Relaxed structures: F-43m AlSb(100) on I-4 ZnIn2Te4(100)

4 cells of AlSb(100) on 1 of ZnIn2Te4(100), with [010] along [010]; the film is strained by +0.4% and −0.2% in the plane and +0.0% along its normal. The learned potential PET-MAD placed the film on the substrate, for up to three pairs of terminations. DFT then relaxed up to 6 Å on each side of the interface, with the rest of the substrate held and the rest of the film rigid, and the same atoms of each slab alone.

The interface (32 Al, 16 In, 32 Sb, 32 Te and 8 Zn atoms), relaxed in r2SCAN+rVV10:
120
Lattice="6.1529 0 0 0 12.3832 0 0 0 64" pbc="T T F"
Te 1.627 7.568 7.127
Te 4.676 10.902 7.06
In 0.036 9.179 8.631
Zn 2.68 6.663 9.22
In 3.502 11.873 9.274
Te 1.449 4.566 10.208
Te 4.843 1.67 10.339
Te 4.487 7.923 10.569
Te 1.483 10.669 10.665
Zn 0.001 0.03 12.002
In 3.058 3.113 11.998
In 6.142 6.186 12.002
Te 4.524 10.746 13.303
Te 1.766 7.829 13.441
Te 1.31 1.637 13.622
Te 4.705 4.555 13.759
In 3.076 0 15.07
Zn 3.076 6.192 15.07
In 0 9.287 15.07
Te 1.447 4.555 16.38
Te 4.843 1.637 16.517
Te 4.387 7.829 16.699
Te 1.629 10.746 16.836
Zn 0 0 18.146
In 3.076 3.096 18.146
In 0 6.192 18.146
Te 4.524 10.746 19.456
Te 1.766 7.829 19.593
Te 1.31 1.637 19.775
Te 4.705 4.555 19.912
In 3.076 0 21.223
Zn 3.076 6.192 21.223
In 0 9.287 21.223
Te 1.447 4.555 22.533
Te 4.843 1.637 22.67
Te 4.387 7.829 22.852
Te 1.629 10.746 22.989
Zn 0 0 24.299
In 3.076 3.096 24.299
In 0 6.192 24.299
Te 4.524 10.746 25.609
Te 1.766 7.829 25.746
Te 1.31 1.637 25.928
Te 4.705 4.555 26.065
Zn 3.085 6.192 27.37
In 6.143 9.279 27.372
In 3.057 12.368 27.362
Te 1.429 4.573 28.666
Te 4.848 1.608 28.795
Te 4.389 7.819 29.004
Te 1.608 10.749 29.138
In 2.982 2.986 30.373
In 0.208 6.394 30.438
Zn 6.08 12.338 30.457
Sb 1.838 8.074 31.88
Te 4.543 10.758 31.934
Sb 1.432 1.417 32.049
Te 4.621 4.689 32.065
Al 2.966 6.344 33.531
Al 0.05 9.284 33.455
Al 3.125 12.341 33.528
Al 0.039 3.066 33.588
Sb 4.649 7.768 35.04
Sb 4.606 1.552 35.077
Sb 1.552 4.675 35.065
Sb 1.546 10.835 35.054
Al 0.027 0.002 36.59
Al 3.081 3.112 36.603
Al 0.001 6.222 36.595
Al 3.094 9.299 36.583
Sb 1.554 1.561 38.125
Sb 4.631 4.657 38.125
Sb 1.554 7.753 38.125
Sb 4.631 10.848 38.125
Al 3.092 0.013 39.666
Al 0.016 3.109 39.666
Al 3.092 6.205 39.666
Al 0.016 9.3 39.666
Sb 4.631 1.561 41.207
Sb 1.554 4.657 41.207
Sb 4.631 7.753 41.207
Sb 1.554 10.848 41.207
Al 0.016 0.013 42.748
Al 3.092 3.109 42.748
Al 0.016 6.205 42.748
Al 3.092 9.3 42.748
Sb 1.554 1.561 44.288
Sb 4.631 4.657 44.288
Sb 1.554 7.753 44.288
Sb 4.631 10.848 44.288
Al 3.092 0.013 45.829
Al 0.016 3.109 45.829
Al 3.092 6.205 45.829
Al 0.016 9.3 45.829
Sb 4.631 1.561 47.37
Sb 1.554 4.657 47.37
Sb 4.631 7.753 47.37
Sb 1.554 10.848 47.37
Al 0.016 0.013 48.911
Al 3.092 3.109 48.911
Al 0.016 6.205 48.911
Al 3.092 9.3 48.911
Sb 1.554 1.561 50.452
Sb 4.631 4.657 50.452
Sb 1.554 7.753 50.452
Sb 4.631 10.848 50.452
Al 3.074 0.027 51.989
Al 0.024 3.089 51.98
Al 3.074 6.219 51.989
Al 0.024 9.281 51.98
Sb 4.647 1.549 53.54
Sb 1.559 4.636 53.532
Sb 4.647 7.741 53.54
Sb 1.559 10.828 53.532
Al 3.546 3.538 54.93
Al 5.734 5.74 54.929
Al 3.546 9.729 54.93
Al 5.734 11.932 54.929
Sb 4.547 4.732 56.94
Sb 4.547 10.924 56.94

The strained slab of F-43m AlSb(100) alone (32 Al and 32 Sb atoms), relaxed in r2SCAN+rVV10:
64
Lattice="6.1529 0 0 0 12.3832 0 0 0 38.4" pbc="T T F"
Sb 1.532 1.55 6.536
Sb 1.384 7.579 6.552
Al 2.651 0.482 8.531
Al 0.472 2.674 8.534
Al 2.657 6.664 8.533
Al 0.475 8.859 8.531
Sb 4.637 1.571 9.948
Sb 1.572 4.661 9.94
Sb 4.627 7.785 9.947
Sb 1.573 10.853 9.936
Al 3.103 3.12 11.507
Al 0.002 6.196 11.491
Al 3.099 9.318 11.513
Al 0.006 12.381 11.497
Sb 1.554 1.561 13.038
Sb 4.631 4.657 13.038
Sb 1.554 7.753 13.038
Sb 4.631 10.848 13.038
Al 3.092 0.013 14.579
Al 0.016 3.109 14.579
Al 3.092 6.205 14.579
Al 0.016 9.3 14.579
Sb 4.631 1.561 16.12
Sb 1.554 4.657 16.12
Sb 4.631 7.753 16.12
Sb 1.554 10.848 16.12
Al 0.016 0.013 17.661
Al 3.092 3.109 17.661
Al 0.016 6.205 17.661
Al 3.092 9.3 17.661
Sb 1.554 1.561 19.201
Sb 4.631 4.657 19.201
Sb 1.554 7.753 19.201
Sb 4.631 10.848 19.201
Al 3.092 0.013 20.742
Al 0.016 3.109 20.742
Al 3.092 6.205 20.742
Al 0.016 9.3 20.742
Sb 4.631 1.561 22.283
Sb 1.554 4.657 22.283
Sb 4.631 7.753 22.283
Sb 1.554 10.848 22.283
Al 0.016 0.013 23.824
Al 3.092 3.109 23.824
Al 0.016 6.205 23.824
Al 3.092 9.3 23.824
Sb 1.554 1.561 25.365
Sb 4.631 4.657 25.365
Sb 1.554 7.753 25.365
Sb 4.631 10.848 25.365
Al 3.074 0.027 26.902
Al 0.024 3.089 26.893
Al 3.074 6.219 26.902
Al 0.024 9.281 26.893
Sb 1.559 4.636 28.445
Sb 1.559 10.828 28.445
Sb 4.647 1.549 28.453
Sb 4.647 7.741 28.453
Al 3.546 3.538 29.843
Al 5.734 5.74 29.843
Al 3.546 9.729 29.843
Al 5.734 11.932 29.843
Sb 4.547 4.732 31.853
Sb 4.547 10.924 31.853

The interface (32 Al, 16 In, 32 Sb, 32 Te and 8 Zn atoms), relaxed in r2SCAN+rVV10:
120
Lattice="6.1529 0 0 0 12.3832 0 0 0 64" pbc="T T F"
Te 4.676 10.902 7.622
Te 1.627 7.568 7.688
In 0.036 9.179 9.193
Zn 2.68 6.663 9.781
In 3.502 11.873 9.836
Te 1.449 4.566 10.77
Te 4.843 1.67 10.9
Te 4.487 7.923 11.131
Te 1.483 10.669 11.227
Zn 0.001 0.03 12.564
In 3.058 3.113 12.559
In 6.142 6.186 12.563
Te 4.524 10.746 13.865
Te 1.766 7.829 14.002
Te 1.31 1.637 14.184
Te 4.705 4.555 14.321
In 3.076 0 15.632
Zn 3.076 6.192 15.632
In 0 9.287 15.632
Te 1.447 4.555 16.942
Te 4.843 1.637 17.079
Te 4.387 7.829 17.261
Te 1.629 10.746 17.398
Zn 0 0 18.708
In 3.076 3.096 18.708
In 0 6.192 18.708
Te 4.524 10.746 20.018
Te 1.766 7.829 20.155
Te 1.31 1.637 20.337
Te 4.705 4.555 20.474
In 3.076 0 21.784
Zn 3.076 6.192 21.784
In 0 9.287 21.784
Te 1.447 4.555 23.095
Te 4.843 1.637 23.232
Te 4.387 7.829 23.413
Te 1.629 10.746 23.55
Zn 0 0 24.861
In 3.076 3.096 24.861
In 0 6.192 24.861
Te 4.524 10.746 26.171
Te 1.766 7.829 26.308
Te 1.31 1.637 26.49
Te 4.705 4.555 26.627
In 6.123 9.26 27.934
In 2.985 12.281 27.893
Zn 3.109 6.207 27.979
Te 1.376 4.577 29.089
Te 4.694 1.663 29.184
Te 4.474 7.824 29.651
Te 1.611 10.69 29.789
Zn 0.237 0.338 30.571
In 3.001 3.143 30.871
In 0.391 6.408 31.052
Te 0.988 1.928 32.437
Te 4.516 4.833 32.479
Al 2.445 6.443 32.844
Al 2.173 0.334 34.224
Sb 0.614 10.709 34.712
Sb 4.226 1.753 34.841
Sb 1.424 5.255 35.047
Sb 3.42 7.485 35.094
Al 5.526 0.056 36.418
Al 2.584 3.162 36.427
Al 5.514 6.333 36.422
Al 2.232 9.505 36.452
Sb 0.902 1.682 37.951
Sb 4.025 4.761 38.003
Sb 0.831 7.88 38.03
Sb 3.947 10.925 37.969
Al 2.425 0.12 39.528
Al 5.501 3.216 39.528
Al 2.425 6.312 39.528
Al 5.501 9.408 39.528
Sb 3.963 1.668 41.069
Sb 0.886 4.764 41.069
Sb 3.963 7.86 41.069
Sb 0.886 10.955 41.069
Al 5.501 0.12 42.61
Al 2.425 3.216 42.61
Al 5.501 6.312 42.61
Al 2.425 9.408 42.61
Sb 0.886 1.668 44.151
Sb 3.963 4.764 44.151
Sb 0.886 7.86 44.151
Sb 3.963 10.955 44.151
Al 2.425 0.12 45.692
Al 5.501 3.216 45.692
Al 2.425 6.312 45.692
Al 5.501 9.408 45.692
Sb 3.963 1.668 47.233
Sb 0.886 4.764 47.233
Sb 3.963 7.86 47.233
Sb 0.886 10.955 47.233
Al 5.501 0.12 48.773
Al 2.425 3.216 48.773
Al 5.501 6.312 48.773
Al 2.425 9.408 48.773
Sb 0.886 1.668 50.314
Sb 3.963 4.764 50.314
Sb 0.886 7.86 50.314
Sb 3.963 10.955 50.314
Al 2.425 0.12 51.855
Al 5.501 3.216 51.855
Al 2.425 6.312 51.855
Al 5.501 9.408 51.855
Sb 3.988 1.697 53.402
Sb 0.862 4.738 53.392
Sb 3.988 7.889 53.402
Sb 0.862 10.929 53.392
Al 5.496 0.104 54.985
Al 2.405 3.213 54.991
Al 5.496 6.296 54.985
Al 2.405 9.405 54.991
Al 5.466 3.182 55.842
Al 5.466 9.373 55.842
Sb 1.068 1.466 56.573
Sb 3.762 4.947 56.572
Sb 1.068 7.657 56.573
Sb 3.762 11.139 56.572

The strained slab of F-43m AlSb(100) alone (32 Al and 32 Sb atoms), relaxed in r2SCAN+rVV10:
64
Lattice="6.1529 0 0 0 12.3832 0 0 0 35.84" pbc="T T F"
Sb 4.158 1.854 7.008
Sb 0.649 4.519 7.011
Sb 4.16 8.05 7.01
Sb 0.651 10.715 7.008
Al 2.4 0.098 7.394
Al 2.401 6.288 7.357
Al 5.479 0.09 8.641
Al 2.408 3.188 8.64
Al 5.479 6.282 8.643
Al 2.402 9.38 8.64
Sb 0.876 1.63 10.218
Sb 3.937 4.74 10.223
Sb 0.875 7.821 10.22
Sb 3.935 10.932 10.221
Al 2.406 0.088 11.756
Al 5.482 3.184 11.756
Al 2.406 6.28 11.756
Al 5.482 9.375 11.756
Sb 3.944 1.636 13.297
Sb 0.867 4.732 13.297
Sb 3.944 7.827 13.297
Sb 0.867 10.923 13.297
Al 5.482 0.088 14.838
Al 2.406 3.184 14.838
Al 5.482 6.28 14.838
Al 2.406 9.375 14.838
Sb 0.867 1.636 16.379
Sb 3.944 4.732 16.379
Sb 0.867 7.827 16.379
Sb 3.944 10.923 16.379
Al 2.406 0.088 17.919
Al 5.482 3.184 17.919
Al 2.406 6.28 17.919
Al 5.482 9.375 17.919
Sb 3.944 1.636 19.46
Sb 0.867 4.732 19.46
Sb 3.944 7.827 19.46
Sb 0.867 10.923 19.46
Al 5.482 0.088 21.001
Al 2.406 3.184 21.001
Al 5.482 6.28 21.001
Al 2.406 9.375 21.001
Sb 0.867 1.636 22.542
Sb 3.944 4.732 22.542
Sb 0.867 7.827 22.542
Sb 3.944 10.923 22.542
Al 2.406 0.088 24.083
Al 5.482 3.184 24.083
Al 2.406 6.28 24.083
Al 5.482 9.375 24.083
Sb 3.969 1.665 25.63
Sb 0.843 4.706 25.619
Sb 3.969 7.856 25.63
Sb 0.843 10.897 25.619
Al 5.477 0.072 27.213
Al 2.386 3.181 27.219
Al 5.477 6.264 27.213
Al 2.386 9.373 27.219
Al 5.447 3.15 28.07
Al 5.447 9.341 28.07
Sb 1.049 1.434 28.801
Sb 3.743 4.915 28.8
Sb 1.049 7.625 28.801
Sb 3.743 11.107 28.8
